Relaxed point defects in Ba4GaON3 (Pbca)

Each is one defect in a periodic cell, named by the atoms that it adds and removes. Nearby atoms may have rearranged, and its site needn't be the most stable one. Unless it was free, the lattice is the bulk crystal's, which may come from another functional.

One interstitial Ga atom (Ba64Ga17N48O16, charge +1), loosely relaxed in r2SCAN:
145
Lattice="-7.8764 0 7.8645 7.8764 0 7.8645 0 24.7194 0" pbc="T T T"
N 0.975 15.574 1.113
N -0.632 21.596 1.051
Ba 0.221 1.454 1.156
Ba 0.279 18.966 1.847
Ba -0.336 6.467 2.073
Ba 2.099 11 2.517
Ba -0.497 13.928 2.69
Ba 0.992 23.188 2.685
N -1.025 3.198 2.792
N 0.301 9.083 2.954
Ba 2.21 16.043 3.615
Ba 1.611 3.613 3.671
Ga -2.278 4.181 3.825
O -2.084 11.623 3.756
Ga -1.735 16.664 3.777
N -1.632 18.531 3.821
O -2.01 24.02 3.805
N -2.379 6.048 3.881
O 1.551 13.072 4.026
N 2.32 18.631 3.961
Ga 2.25 20.505 4.028
O 2.007 0.704 4.073
N 1.541 6.263 4.105
Ga 1.565 8.145 4.075
Ba -1.654 21.117 4.171
Ba -2.216 8.553 4.411
N 2.869 9.205 4.949
N -3.319 3.119 5.04
N 4.593 3.106 5.036
N -0.687 15.6 4.972
Ba 3.716 23.229 5.04
Ba -3.081 13.966 5.148
N 1.024 21.501 5.088
Ba -4.215 23.252 5.074
Ba -1.026 1.535 5.234
N -4.895 9.144 5.179
Ba 0.052 10.946 5.152
Ba 4.876 14.024 5.243
Ba 3.643 5.646 5.799
Ba 0.276 18.261 5.771
Ba -4.211 5.747 5.892
Ba 4.219 18.218 5.931
Ba -0.312 5.692 6.049
Ba -3.656 18.207 5.973
Ba 0.878 13.999 6.49
Ba 2.95 1.467 6.644
Ba 4.061 10.923 6.583
Ba -4.848 1.508 6.704
N 3.286 15.548 6.703
N -4.672 15.569 6.67
N -2.924 21.522 6.691
N 4.959 21.522 6.668
Ba -0.233 23.223 6.674
N 0.616 3.087 6.815
N -0.928 9.216 6.818
Ba -3.575 10.953 6.932
Ba 1.842 8.471 7.493
Ba -6.293 8.611 7.515
O -2.009 13.139 7.495
Ga 5.629 8.103 7.648
Ba -5.559 21.073 7.599
Ba 2.324 21.097 7.598
O 5.917 0.712 7.747
O 5.732 13.038 7.699
N 6.282 18.653 7.747
Ga -1.693 20.513 7.726
Ga 6.194 20.522 7.703
O -2.062 0.784 7.782
N 5.491 6.241 7.753
O -6.021 11.566 7.801
N -1.607 18.641 7.776
N -2.374 6.449 7.893
O 2.062 11.814 7.878
Ga -5.683 16.611 7.939
Ga 2.239 16.62 7.931
N -5.561 18.476 7.924
N 2.344 18.485 7.898
Ga 1.692 4.127 8.028
Ga -6.177 4.191 8.037
N 1.596 5.987 7.968
N -6.262 6.06 7.999
Ga -2.071 8.276 7.969
O -5.942 24.012 8.019
O 1.901 24.01 7.974
Ba 5.539 3.594 8.15
Ba -1.594 16.045 8.083
Ba 6.177 16.093 8.094
Ba -2.337 3.736 8.246
N 4.509 9.226 8.735
N -0.62 21.588 8.915
Ba 0.169 1.443 9.012
Ba -0.113 10.798 8.951
Ba 6.693 10.769 9.015
Ba 3.567 13.862 8.978
Ba -4.183 13.95 8.974
N 1.022 15.607 8.983
N 2.931 3.143 9.057
N -4.931 3.202 9.074
Ba -2.964 23.18 9.09
Ba 4.937 23.182 9.088
N -2.915 9.482 9.3
Ba 0.304 18.94 9.705
Ba 3.659 6.569 9.759
Ba -4.265 6.712 9.832
Ba -3.648 18.898 9.893
Ba 4.228 18.978 9.885
Ba -0.194 6.503 9.998
Ga -2.836 11.2 10.3
N 1.068 9.028 10.501
Ba 0.979 23.191 10.529
Ba 3.257 10.777 10.64
Ba -0.223 13.871 10.649
N -2.957 15.603 10.587
N 4.924 15.651 10.579
Ba -3.686 1.436 10.672
Ba 4.19 1.419 10.68
N -0.992 3.203 10.65
N -4.56 21.579 10.702
N 3.306 21.607 10.702
O -1.286 11.389 11.335
Ba 2.325 16.091 11.488
Ba 1.682 3.575 11.583
Ga -1.721 16.6 11.631
O -1.974 24.015 11.645
Ga -2.248 4.178 11.68
N -2.388 6.044 11.684
N -1.588 18.463 11.681
N 2.336 18.657 11.837
Ga 1.857 8.067 11.936
O 1.965 13.061 11.859
Ga 2.25 20.523 11.899
O 2.012 0.684 11.974
N 1.655 6.202 12.007
Ba -1.603 21.073 12.025
Ba -2.313 8.608 12.115
N -0.716 15.504 12.869
Ba 0.579 10.828 12.99
N 1.026 21.524 12.951
Ba -0.965 1.525 13.064
Ba 0.29 18.161 13.637
Ba -0.287 5.714 13.879
Ba 0.932 13.953 14.44
N -0.939 9.066 14.516
Ba -0.218 23.242 14.559
N 0.634 3.117 14.71

One interstitial Ga atom (Ba64Ga17N48O16, charge +2, atomic moments summing to 0.6 μB), relaxed in r2SCAN:
145
Lattice="-7.8764 0 7.8645 7.8764 0 7.8645 0 24.7194 0" pbc="T T T"
Ba -0.919 10.812 1.125
N -0.492 21.638 1.099
Ba 0.095 1.393 1.198
N 1.244 15.486 1.278
Ba 0.492 19.023 1.946
Ba -0.414 6.583 1.965
N 1.188 9.283 2.349
N -1.104 3.233 2.709
Ba 1.137 23.165 2.694
Ba -0.086 13.838 2.907
N -2.696 15.585 2.878
Ba 1.534 3.726 3.563
Ga -2.366 4.208 3.735
Ba 3.443 11.374 3.709
O -1.78 11.711 3.717
O -2.003 24.071 3.732
N -2.48 6.085 3.753
Ba 2.471 16.019 3.754
Ba -2.528 8.703 3.934
Ga -1.474 16.63 3.894
N -1.394 18.493 3.881
O 1.752 0.85 3.996
N 1.395 6.49 4.02
Ga 1.775 8.313 3.951
N 2.527 18.646 4.097
Ga 2.42 20.517 4.125
Ba -1.47 21.071 4.222
O 2.03 13.265 4.409
N 4.392 3.098 4.957
N -3.412 3.167 4.968
Ba -1.033 1.531 5.103
N -0.456 15.586 5.146
N 1.165 21.525 5.146
Ba -4.028 23.219 5.113
N 2.787 9.267 5.232
Ba 0.121 10.95 5.214
Ba 3.863 23.223 5.193
Ba -2.674 14.001 5.369
Ba 5.134 14.045 5.483
Ba -4.36 5.749 5.683
Ba 3.443 5.763 5.766
Ba -0.467 5.764 5.897
Ba 0.488 18.226 5.885
Ba -3.454 18.132 6.07
Ba 4.409 18.199 6.078
Ba -4.039 10.912 6.179
N -1.358 9.301 6.526
Ba -5.008 1.436 6.586
Ba 2.774 1.537 6.558
N 6.526 9.131 6.554
N -2.769 21.517 6.693
N 5.106 21.495 6.697
Ba -0.111 23.254 6.709
N 0.482 3.123 6.76
Ba 1.102 13.936 6.826
N -4.415 15.444 6.839
Ba -6.622 8.269 6.947
Ba 4.006 10.815 7.031
N 3.63 15.535 7.055
Ga -2.542 8.232 7.507
Ba 1.262 8.599 7.546
O -6.381 10.978 7.494
Ba -5.372 21.044 7.643
O 5.816 0.722 7.717
O -2.061 0.773 7.725
N 5.381 6.212 7.711
N -2.537 6.389 7.715
Ga 5.44 8.076 7.682
Ba 2.446 21.078 7.666
O 6.007 12.998 7.798
O -1.662 13.284 7.791
Ga -1.541 20.543 7.771
Ga 6.345 20.539 7.78
Ga -6.318 4.048 7.932
N -6.526 5.884 7.924
N 1.392 6.05 7.904
N -1.429 18.684 7.856
N 6.464 18.674 7.874
Ba -2.51 3.599 8.024
Ga 1.527 4.182 7.96
O 1.56 11.435 7.962
N -5.375 18.392 8.006
N 2.489 18.477 8.014
O -5.802 23.955 8.031
O 1.993 24.031 8.012
Ba 5.397 3.56 8.121
Ga -5.463 16.522 8.058
Ga 2.472 16.606 8.143
Ba -1.354 16.125 8.254
Ba 6.485 16.13 8.263
N -3.851 9.324 8.486
Ba -1.172 10.914 8.935
Ba 0.066 1.464 9.021
N -5.065 3.114 9.003
N 2.783 3.231 9.026
N 4.48 9.127 8.999
Ga -5.461 10.226 9.024
N -0.493 21.638 8.955
Ba -3.857 13.877 9.104
Ba -2.841 23.184 9.144
Ba 5.037 23.195 9.133
N 1.25 15.598 9.198
Ba 4.004 13.886 9.269
Ba 3.477 6.453 9.646
Ba -4.502 6.68 9.579
Ba -0.547 6.266 9.839
Ba 0.472 19.007 9.81
Ba -3.486 18.9 9.988
Ba 4.398 18.95 9.988
Ba 2.595 10.785 10.385
N 0.321 9.129 10.519
Ba -3.908 1.391 10.595
Ba 4.052 1.443 10.607
N -1.15 3.266 10.581
Ba 1.116 23.2 10.555
Ba -0.135 13.846 10.698
N -2.715 15.582 10.71
N 3.414 21.575 10.735
N -4.43 21.58 10.756
Ba 1.503 3.552 11.538
O -1.913 11.861 11.494
Ga -2.506 4.161 11.57
N -2.674 6.035 11.59
Ga 1.437 8.087 11.643
Ba 2.45 16.065 11.67
O -1.952 23.991 11.66
Ga -1.489 16.594 11.758
N -1.406 18.457 11.759
O 1.918 0.751 11.905
N 1.267 6.266 11.995
Ba -2.355 8.524 12.018
N 2.537 18.635 11.962
Ga 2.408 20.507 11.977
O 1.909 12.815 12.104
Ba -1.49 21.083 12.065
N 2.788 9.077 12.582
Ba 0.028 10.897 12.919
Ba -1.163 1.475 13.031
N -0.437 15.534 12.998
N 1.161 21.488 13.023
Ba 0.468 18.246 13.748
Ba -0.544 5.436 13.788
Ba 1.102 13.892 14.512
N 0.527 2.954 14.609
Ba -0.061 23.236 14.574

O in place of one N atom (Ba64Ga16N47O17, charge +1), relaxed in r2SCAN:
144
Lattice="-7.8764 0 7.8645 7.8764 0 7.8645 0 24.7194 0" pbc="T T T"
N -0.544 21.582 1.072
Ba 0.137 1.476 1.183
N 1.106 15.563 1.186
Ba -1.064 10.821 1.253
Ba 0.39 18.927 1.874
Ba -0.396 6.473 2.069
N -1.094 3.24 2.741
Ba 1.069 23.18 2.674
N 0.546 9.176 2.823
Ba -0.164 13.84 2.776
Ba 2.395 16.028 3.678
O -1.99 24.046 3.75
Ba 1.526 3.613 3.759
Ga -2.328 4.22 3.801
O -1.966 11.635 3.783
Ga -1.597 16.573 3.798
N -1.497 18.444 3.846
N -2.417 6.1 3.863
N 1.53 6.239 3.975
Ga 1.608 8.119 4.026
N 2.439 18.632 4.016
O 1.97 0.726 4.078
O 1.938 13.026 4.094
Ga 2.34 20.504 4.064
Ba -2.404 8.716 4.172
Ba -1.532 21.04 4.19
N 4.498 3.149 5.019
N -3.387 3.152 5
N -0.555 15.496 5.012
N -5.03 9.135 5.139
N 2.816 9.128 5.096
Ba 0.161 10.859 5.095
N 1.108 21.501 5.119
Ba -4.088 23.226 5.081
Ba 3.789 23.235 5.086
Ba -1.084 1.523 5.191
Ba -2.874 13.903 5.193
Ba 5.001 13.886 5.192
Ba -4.307 5.799 5.787
Ba 3.55 5.824 5.817
Ba 0.391 18.155 5.807
Ba -0.383 5.847 5.993
Ba -3.547 18.139 5.988
Ba 4.328 18.139 5.99
Ba -4.968 1.527 6.603
Ba 2.87 1.521 6.619
Ba 1.061 13.885 6.605
N -1.12 9.131 6.697
Ba -3.756 10.894 6.692
Ba 4.09 10.871 6.706
N -2.836 21.501 6.676
N 5.053 21.504 6.672
Ba -0.145 23.227 6.703
N 0.536 3.149 6.777
N -4.49 15.483 6.794
N 3.38 15.489 6.783
Ba 1.539 8.707 7.617
Ba -5.473 21.026 7.594
Ba 2.42 21.04 7.603
O -2.029 0.748 7.695
O 5.938 0.714 7.699
Ga -2.363 8.14 7.746
Ba -6.297 8.769 7.676
O -1.983 13.039 7.708
O 5.883 13.026 7.685
Ga -1.606 20.509 7.736
Ga 6.281 20.506 7.727
N 5.467 6.247 7.821
N -2.458 6.265 7.779
Ga 5.557 8.128 7.759
N -1.502 18.636 7.782
N 6.379 18.633 7.778
O -6.348 6.076 7.925
N 1.509 6.093 7.942
N -5.439 18.435 7.944
N 2.437 18.44 7.945
Ga -6.269 4.185 7.972
Ga 1.59 4.215 7.988
O -5.979 11.533 7.979
O 1.969 11.638 8.02
Ga -5.542 16.563 7.996
Ga 2.334 16.568 7.992
O 1.948 24.041 8.042
O -5.928 24.08 8.048
Ba 5.456 3.641 8.071
Ba -2.353 3.665 8.106
Ba -1.522 16.033 8.121
Ba 6.347 16.031 8.123
N 4.486 9.212 8.925
N -0.558 21.59 8.943
Ba 0.143 1.47 9.023
N 2.812 3.213 9.042
N -3.404 9.2 8.966
Ba -4.077 13.847 9.039
Ba 3.789 13.843 9.019
N -5.017 3.369 9.073
Ba -1.061 10.82 9.124
N 1.107 15.571 9.051
Ba -2.892 23.188 9.114
Ba 5.012 23.184 9.122
Ba 3.549 6.549 9.738
Ba 0.391 18.931 9.736
Ba -4.308 6.468 9.76
Ba -0.374 6.585 9.92
Ba -3.549 18.919 9.921
Ba 4.33 18.92 9.92
Ba 2.88 10.832 10.54
Ba 1.066 23.172 10.532
Ba -3.763 1.501 10.626
Ba 4.066 1.49 10.635
N -1.108 3.217 10.618
Ba -5.005 10.83 10.553
Ba -0.147 13.833 10.633
N -2.829 15.566 10.608
N 5.047 15.574 10.611
N 0.576 9.219 10.722
N -4.49 21.581 10.718
N 3.384 21.581 10.71
Ba 2.404 16.029 11.533
Ba 1.512 3.674 11.557
O -2.032 24.11 11.603
Ga -2.31 4.222 11.695
N -2.405 6.101 11.735
O -1.995 11.618 11.651
Ga -1.6 16.565 11.665
N -1.5 18.437 11.713
N 1.518 6.275 11.885
Ga 1.626 8.151 11.931
N 2.441 18.631 11.88
Ga 2.339 20.503 11.923
O 1.966 0.71 12.012
Ba -2.433 8.738 12.015
O 1.951 13.032 11.971
Ba -1.537 21.034 12.053
N -0.553 15.484 12.872
Ba -1.039 1.527 13.044
Ba 0.162 10.863 12.977
N 1.106 21.5 12.974
Ba 0.392 18.14 13.669
Ba -0.407 5.97 13.839
Ba 1.064 13.887 14.467
N 0.534 3.243 14.636
N -1.053 9.065 14.557
Ba -0.138 23.233 14.574

O in place of one Ba atom (Ba63Ga16N48O17, charge -2), loosely relaxed in r2SCAN:
144
Lattice="-7.8764 0 7.8645 7.8764 0 7.8645 0 24.7194 0" pbc="T T T"
N -0.607 21.639 1.091
N 1.113 15.545 1.168
Ba -1.022 10.882 1.276
Ba 0.361 19.007 1.889
Ba -0.408 6.42 2.101
O -1.036 2.188 2.624
Ba 1.056 23.49 2.559
N -1.21 3.654 2.711
N 0.585 9.18 2.848
Ba -0.092 13.831 2.842
Ba 1.355 3.357 3.589
Ba 2.414 16.108 3.624
O -1.852 11.705 3.813
Ga -1.614 16.594 3.806
N -1.523 18.469 3.836
O -2.137 23.957 3.841
Ba -2.546 8.74 3.912
N -2.419 6.168 4.027
N 1.627 6.207 3.96
Ga 1.697 8.088 3.997
N 2.437 18.729 4.018
Ga 2.301 20.617 4.003
O 2.211 0.64 4.126
Ga -2.38 4.314 4.089
O 2.118 13.156 4.086
Ba -1.549 21.204 4.099
N 4.555 3.058 4.891
N -0.537 15.525 5.003
N -3.44 3.105 5.056
N -5.039 9.152 5.141
N 2.818 9.153 5.133
Ba 4.947 13.929 5.133
N 1.063 21.586 5.059
Ba 3.83 23.323 5.071
Ba -1.18 1.454 5.231
Ba 0.181 10.713 5.203
Ba -2.868 13.888 5.186
Ba -4.228 23.259 5.182
Ba 3.603 5.553 5.821
Ba 0.372 18.204 5.78
Ba -4.401 6.006 5.874
Ba -0.325 6.225 5.984
Ba 4.318 18.188 5.99
Ba -3.57 18.254 5.99
Ba 3.058 1.566 6.608
Ba 1.077 13.892 6.581
N 0.462 3.147 6.67
N -1.105 9.094 6.749
Ba -3.747 10.833 6.702
Ba 4.164 10.946 6.659
N -2.891 21.436 6.651
N 4.999 21.466 6.684
Ba -0.127 23.247 6.73
Ba -5.19 1.542 6.787
N -4.498 15.499 6.76
N 3.385 15.519 6.783
O 5.632 0.466 7.21
Ba -5.537 21.07 7.627
Ba 2.39 21.059 7.555
O -1.903 0.622 7.673
O -1.959 13.052 7.698
O 5.929 13.064 7.668
Ga -1.615 20.488 7.686
N -2.397 6.239 7.809
N 5.405 6.355 7.764
Ga -2.367 8.114 7.793
Ga 5.514 8.206 7.819
Ba 1.913 8.597 7.809
Ba -6.324 8.74 7.814
N -1.51 18.61 7.781
N 6.372 18.652 7.81
Ga 6.244 20.529 7.755
Ba -2.244 3.671 7.926
Ga 1.475 4.161 7.914
Ga -6.27 4.251 7.943
N 2.404 18.447 7.937
O -5.696 23.838 7.885
Ba 6.243 2.941 8.004
N 1.552 6.041 7.974
N -6.404 6.135 7.992
O 2.036 11.735 8.028
Ga -5.542 16.564 7.978
Ga 2.309 16.578 7.983
N -5.46 18.43 7.989
O -5.857 11.689 8.073
Ba -1.561 16.029 8.091
O 2.035 23.959 8.052
Ba 6.368 16.037 8.153
N -0.548 21.552 8.875
Ba 0.277 1.443 8.998
N 2.684 3.139 9.01
N -4.948 3.347 8.963
N -3.41 9.188 8.99
N 4.49 9.353 8.977
Ba -4.116 13.824 9.01
Ba 3.801 13.871 8.988
N 1.093 15.559 9.033
Ba -2.913 23.18 9.049
Ba -1.052 10.771 9.107
Ba 4.858 23.243 9.111
Ba 3.665 5.717 9.658
Ba 0.365 18.941 9.729
Ba -4.306 6.203 9.777
Ba -0.337 6.616 9.904
Ba 4.291 18.937 9.932
Ba -3.558 19.006 9.914
Ba -3.712 1.571 10.497
N -1.077 3.14 10.529
Ba 2.81 10.929 10.528
Ba 0.995 23.141 10.529
Ba -4.933 10.85 10.604
Ba -0.177 13.835 10.611
N -2.831 15.573 10.6
N 5.05 15.578 10.617
N -4.537 21.657 10.642
Ba 4.044 1.584 10.679
N 0.584 9.27 10.707
N 3.302 21.553 10.685
O -1.855 23.932 11.511
Ba 2.397 16.008 11.563
Ga -1.605 16.585 11.647
Ba 1.407 3.678 11.711
Ga -2.214 4.161 11.652
O -2.037 11.622 11.67
N -1.535 18.457 11.719
N -2.313 6.031 11.77
N 1.569 6.301 11.797
Ga 1.698 8.165 11.843
O 1.819 0.73 11.91
O 1.981 13.108 11.939
N 2.396 18.624 11.889
Ga 2.283 20.503 11.928
Ba -2.501 8.617 12.063
Ba -1.553 21.079 12.096
Ba -0.978 1.336 12.758
N -0.539 15.51 12.84
Ba 0.122 10.812 12.975
N 1.043 21.5 12.982
Ba 0.364 18.167 13.67
Ba -0.441 5.997 13.901
N 0.605 3.305 14.461
Ba 1.036 13.883 14.455
N -1.129 9.195 14.589
Ba -0.207 23.318 14.686

O in place of one Ba atom (Ba63Ga16N48O17, charge -4), relaxed in r2SCAN:
144
Lattice="-7.8764 0 7.8645 7.8764 0 7.8645 0 24.7194 0" pbc="T T T"
Ba 0.184 1.537 1.145
Ba -0.893 10.981 1.181
N -0.58 21.662 1.175
Ba 0.377 18.069 1.953
Ba -0.272 6.315 2.091
N 0.696 9.026 2.582
Ba -0.209 14.045 2.707
N -1.051 3.243 2.84
Ba 1.027 23.343 2.756
O 2.21 13.067 3.461
Ba 1.691 3.647 3.751
O -1.737 11.741 3.76
Ga -1.864 16.7 3.795
Ga -2.33 4.252 3.872
N -2.329 6.123 3.857
N -1.823 18.589 3.888
N 2.265 18.713 3.875
Ga 2.213 20.564 3.92
Ba -1.467 21.119 3.865
O -1.98 24.059 3.922
Ga 1.659 8.199 4.02
O 1.944 0.823 4.128
Ba -1.805 9.016 4.103
N 1.563 6.318 4.163
Ba 2.15 15.459 4.661
N -0.474 15.834 4.709
Ba -3.27 13.731 4.763
N -4.967 9.076 5.034
N 2.919 9.238 5.011
Ba 5.026 13.67 5.032
N -3.355 3.156 5.061
N 4.504 3.228 5.067
N 1.034 21.565 5.098
Ba -4.213 23.07 5.133
Ba -0.977 1.593 5.201
Ba 3.748 23.128 5.204
Ba 0.566 11.615 5.507
Ba 3.669 5.94 5.842
Ba -4.179 6.403 5.793
Ba 0.25 18.481 5.766
Ba -0.301 5.71 6.036
Ba 4.2 18.662 6
Ba -3.574 18.377 6.066
O 1.187 13.76 6.442
N -4.525 15.528 6.541
Ba -0.358 23.238 6.634
Ba -4.902 1.434 6.671
Ba 2.926 1.474 6.673
N -0.999 9.153 6.664
Ba -3.695 10.822 6.747
N 0.615 3.122 6.85
Ba 4.255 10.75 6.791
N 3.611 15.912 6.827
N 5.023 21.527 6.826
N -2.949 21.606 6.846
Ba -0.85 15.05 7.211
O 6.053 12.946 7.417
Ba 1.503 8.633 7.457
Ba -6.434 8.686 7.658
O -2.191 12.818 7.655
Ga -5.623 16.525 7.709
O -2.083 0.815 7.757
O 5.772 0.81 7.793
Ga 5.74 8.14 7.79
Ga -2.131 8.159 7.802
O -6.112 11.416 7.79
N -6.194 6.026 7.9
N -2.255 6.278 7.895
N 5.603 6.275 7.892
N -5.616 18.416 7.87
N 2.144 18.601 7.897
N 6.283 18.636 7.89
N -1.67 18.729 7.888
Ga 6.284 20.503 7.89
Ga -1.75 20.574 7.932
Ba 1.992 21.157 7.946
Ga -6.113 4.17 7.958
Ga 1.738 4.165 8.038
N 1.694 6.02 7.968
Ba 5.924 15.878 7.994
Ga 2.347 16.744 7.959
O 1.828 24.102 8.002
Ba -2.508 3.687 8.051
O 1.917 11.153 8.105
Ba -5.607 20.96 8.097
O -5.967 24.101 8.084
Ba 5.406 3.653 8.202
Ba 2.795 13.753 8.325
N -6.766 15.514 8.845
N -3.271 9.205 8.933
Ba 0.154 1.548 9.03
N 4.71 9.24 8.981
N -0.644 21.721 9.024
Ba 4.878 23.187 9.032
Ba -3.044 23.284 9.047
N -5.002 3.146 9.114
N 2.877 3.1 9.122
Ba -0.873 10.879 9.091
Ba -4.146 14.024 9.104
N 1.192 15.722 9.118
Ba -4.237 6.666 9.745
Ba 0.143 18.215 9.717
Ba 3.682 6.744 9.809
Ba -0.264 6.346 9.944
Ba -3.658 17.977 9.928
Ba 4.182 18.992 9.885
Ba -5.024 10.765 10.39
Ba 2.965 10.7 10.504
N 4.931 15.59 10.589
Ba 4.185 1.387 10.737
Ba -3.68 1.473 10.736
N -1.08 3.236 10.684
N 0.542 9.1 10.713
Ba -0.188 14.011 10.687
N 3.259 21.642 10.668
Ba 0.89 23.329 10.677
N -2.774 15.452 10.777
N -4.542 21.746 10.75
O -1.668 11.755 11.588
Ba -1.675 20.981 11.61
Ba 1.795 3.642 11.706
Ga -2.312 4.265 11.694
N -2.365 6.144 11.727
Ba 2.44 16.108 11.653
N 2.212 18.68 11.75
Ga 2.117 20.532 11.793
O -1.95 24.092 11.784
Ga 1.595 8.096 11.924
Ba -2.196 8.78 11.933
O 2.066 12.968 11.911
Ga -1.713 16.523 11.929
N -1.761 18.407 11.854
N 1.581 6.207 11.953
O 2.013 0.687 12.071
N -0.451 15.507 12.899
N 0.963 21.544 12.913
Ba 0.386 10.906 12.987
Ba -1.026 1.597 13.11
Ba 0.273 18.366 13.719
Ba -0.297 5.704 13.881
N -1.054 9.14 14.472
Ba 0.908 13.879 14.533
Ba -0.219 23.149 14.518
N 0.613 3.094 14.7

O in place of one Ga atom (Ba64Ga15N48O17, charge +1, atomic moments summing to 1.4 μB), relaxed in r2SCAN:
144
Lattice="-7.8764 0 7.8645 7.8764 0 7.8645 0 24.7194 0" pbc="T T T"
N -0.501 21.603 1.042
Ba -1.131 10.997 1.144
N 1.128 15.562 1.205
Ba 0.002 1.471 1.426
Ba -0.257 5.671 1.915
Ba 0.425 18.935 1.858
Ba 1.163 23.111 2.599
N 0.372 9.271 2.822
Ba -0.1 13.837 2.801
N -1.253 3.111 2.879
Ba -2.308 8.651 3.542
Ga 1.614 8.175 3.746
O -2.187 11.636 3.677
Ba 2.439 15.999 3.675
O -2.045 24.076 3.653
N 1.689 6.296 3.81
Ga -1.578 16.577 3.781
N -1.465 18.453 3.833
O 1.654 0.808 3.942
Ga -2.316 4.209 4.031
N -2.192 6.065 3.972
N 2.449 18.615 4.047
Ga 2.367 20.481 4.082
Ba -1.498 21.045 4.147
O 1.995 13.113 4.181
Ba 1.581 3.694 4.405
Ba -0.931 1.323 4.981
N 2.699 9.202 4.978
N -0.545 15.504 4.995
Ba -4.083 23.204 5.038
N 4.304 3.122 5.052
N -3.577 3.204 5.055
Ba 0.138 10.751 5.126
N 1.144 21.524 5.113
Ba 3.774 23.21 5.092
Ba -2.848 13.908 5.187
Ba 4.997 13.91 5.247
Ba -4.302 6.57 5.838
Ba 3.549 6.635 5.792
Ba 0.4 18.138 5.802
Ba -0.347 6.655 5.945
Ba -3.517 18.091 5.981
Ba 4.345 18.09 6.002
Ba 3.991 10.734 6.623
Ba -3.742 10.755 6.566
Ba 1.026 13.87 6.621
N -2.751 21.532 6.61
N 5.117 21.539 6.623
N 6.568 9.217 6.748
Ba -4.872 1.326 6.806
Ba 2.964 1.343 6.848
N 0.403 3.09 6.818
N -1.219 9.193 6.75
N -4.496 15.48 6.765
N 3.384 15.483 6.817
Ba -0.096 23.185 6.752
Ba -2.218 3.663 7.413
Ba -5.37 20.989 7.53
O 5.739 0.775 7.621
Ba 5.428 3.645 7.559
O -1.846 13.152 7.638
Ba 2.5 21.005 7.595
O 5.978 13.163 7.705
Ga -1.587 20.517 7.724
Ga 6.3 20.523 7.716
O -2.225 0.844 7.788
Ga 1.634 4.179 7.787
N 1.668 6.044 7.776
N -1.508 18.651 7.797
N 6.373 18.656 7.795
O -6.275 3.706 7.877
N -2.273 6.29 7.942
N 5.629 6.27 7.942
N -6.229 6.613 7.878
N -5.42 18.413 7.934
N 2.442 18.428 7.942
Ga 5.535 8.15 7.975
Ga -2.321 8.169 7.966
Ga -5.537 16.547 7.986
Ga 2.327 16.559 8.013
O -5.66 23.807 7.991
O 2.098 23.887 8.024
O 1.796 11.58 8.059
O -5.852 11.781 8.135
Ba -1.493 16.034 8.147
Ba 6.406 16.018 8.127
Ba -6.254 9.012 8.217
Ba 1.585 8.698 8.273
N -5.492 3.001 8.883
N 2.813 3.164 8.919
Ba -0.948 11 8.91
Ba -4.052 13.836 8.921
N -0.53 21.603 8.931
N 4.304 9.187 8.976
N -3.485 9.288 8.95
Ba 3.796 13.867 9.002
N 1.105 15.574 9.085
Ba -2.933 23.214 9.088
Ba 5.001 23.218 9.084
Ba 0.018 1.59 9.185
Ba -4.424 5.712 9.616
Ba 0.41 18.932 9.727
Ba 3.576 5.819 9.767
Ba -0.39 5.776 9.929
Ba -3.54 18.872 9.927
Ba 4.349 18.852 9.926
Ba 1.14 23.154 10.47
Ba -3.881 1.592 10.584
N -2.816 15.599 10.611
N 5.039 15.599 10.606
Ba 4.007 1.603 10.664
N 0.361 9.158 10.719
Ba 2.979 11 10.746
Ba -0.186 13.853 10.69
N -4.443 21.539 10.739
N 3.388 21.554 10.671
N -1.179 3.181 10.815
Ba -4.817 11.066 10.757
Ba -2.39 8.665 11.362
O -2.238 24.298 11.515
O -2.109 11.673 11.572
Ba 2.399 16 11.573
Ga 1.633 8.144 11.703
Ga -1.591 16.587 11.672
N -1.482 18.465 11.714
N -2.341 6.076 11.835
N 1.666 6.257 11.768
Ga -2.367 4.212 11.924
N 2.456 18.625 11.908
Ga 2.353 20.489 11.902
O 1.933 13.091 12.004
Ba -1.53 21.021 12.017
O 1.76 0.743 12.074
Ba 1.613 3.695 12.313
N 2.783 9.173 12.836
Ba -1.016 1.344 12.912
Ba 0.017 10.752 12.938
N -0.569 15.526 12.905
N 1.131 21.519 12.946
Ba 0.398 18.159 13.673
Ba -0.404 6.71 13.849
Ba 1.05 13.843 14.473
Ba -0.032 23.209 14.608
N 0.648 2.973 14.951
